Relaxed structures: R-3m KTbS2(0001) on I41/amd YPO4(100)

6 cells of KTbS2(0001) on 2 of YPO4(100), with [1-100] along [010]; the film is strained by −0.6% and −1.9% in the plane and +0.9% along its normal. The learned potential PET-MAD placed the film on the substrate, for up to three pairs of terminations. DFT then relaxed up to 6 Å on each side of the interface, with the rest of the substrate held and the rest of the film rigid, and the same atoms of each slab alone.

The interface (18 K, 96 O, 24 P, 36 S, 18 Tb and 24 Y atoms), relaxed in r2SCAN+rVV10:
216
Lattice="0 6.8611 0 -12.0437 0 0 0 0 57.6" pbc="T T F"
O -6.538 0 7.17
O -0.516 0 7.17
O -7.014 3.429 7.17
O -0.992 3.429 7.17
P -7.546 0 8.291
P -1.524 0 8.291
O -8.552 1.186 8.281
O -2.53 1.186 8.281
O -11.021 2.244 8.28
O -4.999 2.244 8.28
P -12.027 3.431 8.291
P -6.005 3.431 8.291
O -11.023 4.618 8.277
O -5.001 4.618 8.277
O -8.551 5.674 8.278
O -2.529 5.674 8.278
Y -10.633 0 8.412
Y -4.612 0 8.412
Y -8.941 3.431 8.414
Y -2.919 3.431 8.414
O -6.895 3.432 9.58
O -0.873 3.432 9.58
O -6.655 6.86 9.579
O -0.633 6.86 9.579
O -9.563 3.433 10.597
O -3.541 3.433 10.597
O -10.011 6.859 10.597
O -3.989 6.859 10.597
P -9.042 0 11.798
Y -6.04 0.001 11.794
P -3.02 0 11.798
Y -0.018 0.001 11.794
O -8.088 1.206 11.799
O -2.066 1.206 11.799
O -11.485 2.226 11.799
O -5.463 2.226 11.799
P -10.53 3.431 11.799
Y -7.51 3.432 11.793
P -4.508 3.431 11.799
Y -1.488 3.432 11.793
O -11.486 4.636 11.802
O -5.464 4.636 11.802
O -8.086 5.656 11.801
O -2.064 5.656 11.801
O -9.989 0 13.008
O -3.967 0 13.008
O -9.582 3.431 13.008
O -3.56 3.431 13.008
O -6.571 0 14.032
O -0.549 0 14.032
O -6.978 3.431 14.032
O -0.956 3.431 14.032
Y -10.538 0 15.235
P -7.527 0 15.235
Y -4.516 0 15.235
P -1.505 0 15.235
O -8.484 1.204 15.235
O -2.462 1.204 15.235
O -11.087 2.227 15.235
O -5.065 2.227 15.235
Y -9.033 3.431 15.235
P -6.022 3.431 15.235
Y -3.011 3.431 15.235
P 0 3.431 15.235
O -11.087 4.634 15.235
O -5.065 4.634 15.235
O -8.484 5.658 15.235
O -2.462 5.658 15.235
O -6.571 0 16.439
O -0.549 0 16.439
O -6.978 3.431 16.439
O -0.956 3.431 16.439
O -9.989 0 17.462
O -3.967 0 17.462
O -9.582 3.431 17.462
O -3.56 3.431 17.462
P -9.033 0 18.666
Y -6.022 0 18.666
P -3.011 0 18.666
Y 0 0 18.666
O -8.076 1.204 18.666
O -2.054 1.204 18.666
O -11.495 2.227 18.666
O -5.473 2.227 18.666
P -10.538 3.431 18.666
Y -7.527 3.431 18.666
P -4.516 3.431 18.666
Y -1.505 3.431 18.666
O -11.495 4.634 18.666
O -5.473 4.634 18.666
O -8.076 5.658 18.666
O -2.054 5.658 18.666
O -9.989 0 19.869
O -3.967 0 19.869
O -9.582 3.431 19.869
O -3.56 3.431 19.869
O -6.571 0 20.893
O -0.549 0 20.893
O -6.978 3.431 20.893
O -0.956 3.431 20.893
Y -10.521 0.002 22.103
P -7.517 0.001 22.104
Y -4.5 0.003 22.108
P -1.496 0.001 22.104
O -8.475 1.207 22.102
O -2.453 1.208 22.101
O -11.096 2.225 22.103
O -5.074 2.226 22.103
Y -9.049 3.43 22.109
P -6.033 3.432 22.106
Y -3.029 3.431 22.103
P -0.009 3.431 22.104
O -11.096 4.638 22.107
O -5.074 4.638 22.107
O -8.475 5.655 22.107
O -2.454 5.656 22.107
O -6.549 0.004 23.308
O -0.529 0.003 23.308
O -6.999 3.43 23.31
O -0.978 3.431 23.307
O -9.907 0.019 24.319
O -3.882 0.026 24.328
O -9.666 3.414 24.326
O -3.642 3.419 24.322
Y -7.614 3.448 25.517
Y -1.596 3.453 25.499
Y -11.953 6.851 25.504
Y -5.936 6.851 25.507
P -9.014 0.012 25.602
P -2.992 0.02 25.616
O -7.999 1.193 25.641
O -11.578 2.247 25.648
O -5.551 2.245 25.644
P -10.559 3.425 25.61
P -4.534 3.425 25.607
O -11.55 4.622 25.606
O -5.524 4.622 25.608
O -8.022 5.678 25.603
O -2.003 5.682 25.617
O -1.97 1.196 25.653
O -10.02 0.036 26.728
O -4.002 0.045 26.738
O -9.55 3.409 26.733
O -3.529 3.398 26.735
K -9.109 1.667 28.943
K -4.797 1.759 28.943
K -0.997 1.711 29.076
S -6.97 2.856 30.735
S -11.014 2.858 30.848
S -8.988 6.28 30.844
S -4.956 6.297 30.82
S -0.95 6.274 30.841
S -2.937 2.872 30.88
Tb -6.973 0.548 32.309
Tb -8.973 4.01 32.304
Tb -4.979 4.022 32.311
Tb -10.977 0.541 32.366
Tb -2.969 0.543 32.371
Tb -0.945 4.013 32.376
S -8.966 1.717 33.84
S -4.982 1.72 33.839
S -6.975 5.122 33.833
S -0.95 1.698 33.872
S -10.971 5.116 33.866
S -2.974 5.12 33.865
K -10.988 2.831 36.01
K -6.973 2.831 36.01
K -2.959 2.831 36.01
K -8.981 6.261 36.01
K -4.966 6.261 36.01
K -0.951 6.261 36.01
S -10.988 0.547 38.172
S -6.973 0.547 38.172
S -2.959 0.547 38.172
S -8.98 3.978 38.172
S -4.966 3.978 38.172
S -0.951 3.978 38.172
Tb -8.98 1.687 39.682
Tb -4.966 1.687 39.682
Tb -0.951 1.687 39.682
Tb -10.988 5.118 39.682
Tb -6.973 5.118 39.682
Tb -2.959 5.118 39.682
S -10.988 2.828 41.191
S -6.973 2.828 41.191
S -2.959 2.828 41.191
S -8.98 6.258 41.191
S -4.966 6.258 41.191
S -0.951 6.258 41.191
K -10.988 0.544 43.354
K -6.973 0.544 43.354
K -2.959 0.544 43.354
K -8.981 3.974 43.354
K -4.966 3.974 43.354
K -0.951 3.974 43.354
S -8.982 1.662 45.493
S -4.967 1.662 45.493
S -0.953 1.662 45.493
S -10.989 5.125 45.492
S -6.974 5.125 45.492
S -2.96 5.125 45.492
Tb -10.992 2.831 46.98
Tb -6.977 2.831 46.98
Tb -2.962 2.831 46.98
Tb -8.983 6.225 47.016
Tb -4.969 6.225 47.016
Tb -0.954 6.225 47.016
S -10.989 0.527 48.509
S -6.974 0.527 48.509
S -2.96 0.527 48.509
S -8.981 3.951 48.48
S -4.967 3.951 48.48
S -0.952 3.951 48.48
K -8.981 1.679 50.364
K -4.966 1.679 50.364
K -0.952 1.679 50.364

The strained slab of R-3m KTbS2(0001) alone (18 K, 36 S and 18 Tb atoms), relaxed in r2SCAN+rVV10:
72
Lattice="0 6.8611 0 -12.0437 0 0 0 0 34.56" pbc="T T F"
K -8.99 1.701 6.607
K -4.976 1.701 6.607
K -0.959 1.701 6.607
S -10.997 2.853 8.424
S -6.982 2.853 8.424
S -2.968 2.853 8.423
S -8.99 6.282 8.448
S -4.976 6.282 8.448
S -0.96 6.281 8.448
Tb -8.989 4.011 9.934
Tb -4.975 4.01 9.934
Tb -0.96 4.01 9.935
Tb -10.997 0.538 9.961
Tb -6.982 0.538 9.961
Tb -2.968 0.538 9.96
S -8.99 1.71 11.457
S -4.975 1.71 11.456
S -0.961 1.709 11.456
S -10.997 5.112 11.458
S -6.982 5.112 11.458
S -2.968 5.112 11.458
K -10.997 2.828 13.608
K -6.983 2.828 13.608
K -2.968 2.828 13.608
K -8.99 6.258 13.608
K -4.975 6.258 13.608
K -0.961 6.258 13.608
S -10.997 0.544 15.771
S -6.983 0.544 15.771
S -2.968 0.544 15.771
S -8.99 3.974 15.771
S -4.975 3.974 15.771
S -0.961 3.974 15.771
Tb -8.99 1.684 17.28
Tb -4.975 1.684 17.28
Tb -0.961 1.684 17.28
Tb -10.997 5.114 17.28
Tb -6.982 5.114 17.28
Tb -2.968 5.114 17.28
S -10.997 2.824 18.79
S -6.982 2.824 18.79
S -2.968 2.824 18.79
S -8.99 6.255 18.79
S -4.975 6.255 18.79
S -0.961 6.255 18.79
K -10.997 0.541 20.952
K -6.983 0.541 20.952
K -2.968 0.541 20.952
K -8.99 3.971 20.952
K -4.975 3.971 20.952
K -0.961 3.971 20.952
S -8.991 1.659 23.092
S -4.977 1.659 23.092
S -0.962 1.659 23.092
S -10.998 5.122 23.09
S -6.984 5.122 23.09
S -2.969 5.122 23.09
Tb -11.001 2.828 24.578
Tb -6.986 2.828 24.578
Tb -2.972 2.828 24.578
Tb -8.993 6.222 24.614
Tb -4.978 6.222 24.614
Tb -0.964 6.222 24.614
S -10.998 0.524 26.107
S -6.984 0.524 26.107
S -2.969 0.524 26.107
S -8.991 3.948 26.078
S -4.976 3.948 26.078
S -0.962 3.948 26.078
K -8.99 1.676 27.963
K -4.975 1.676 27.963
K -0.961 1.676 27.963
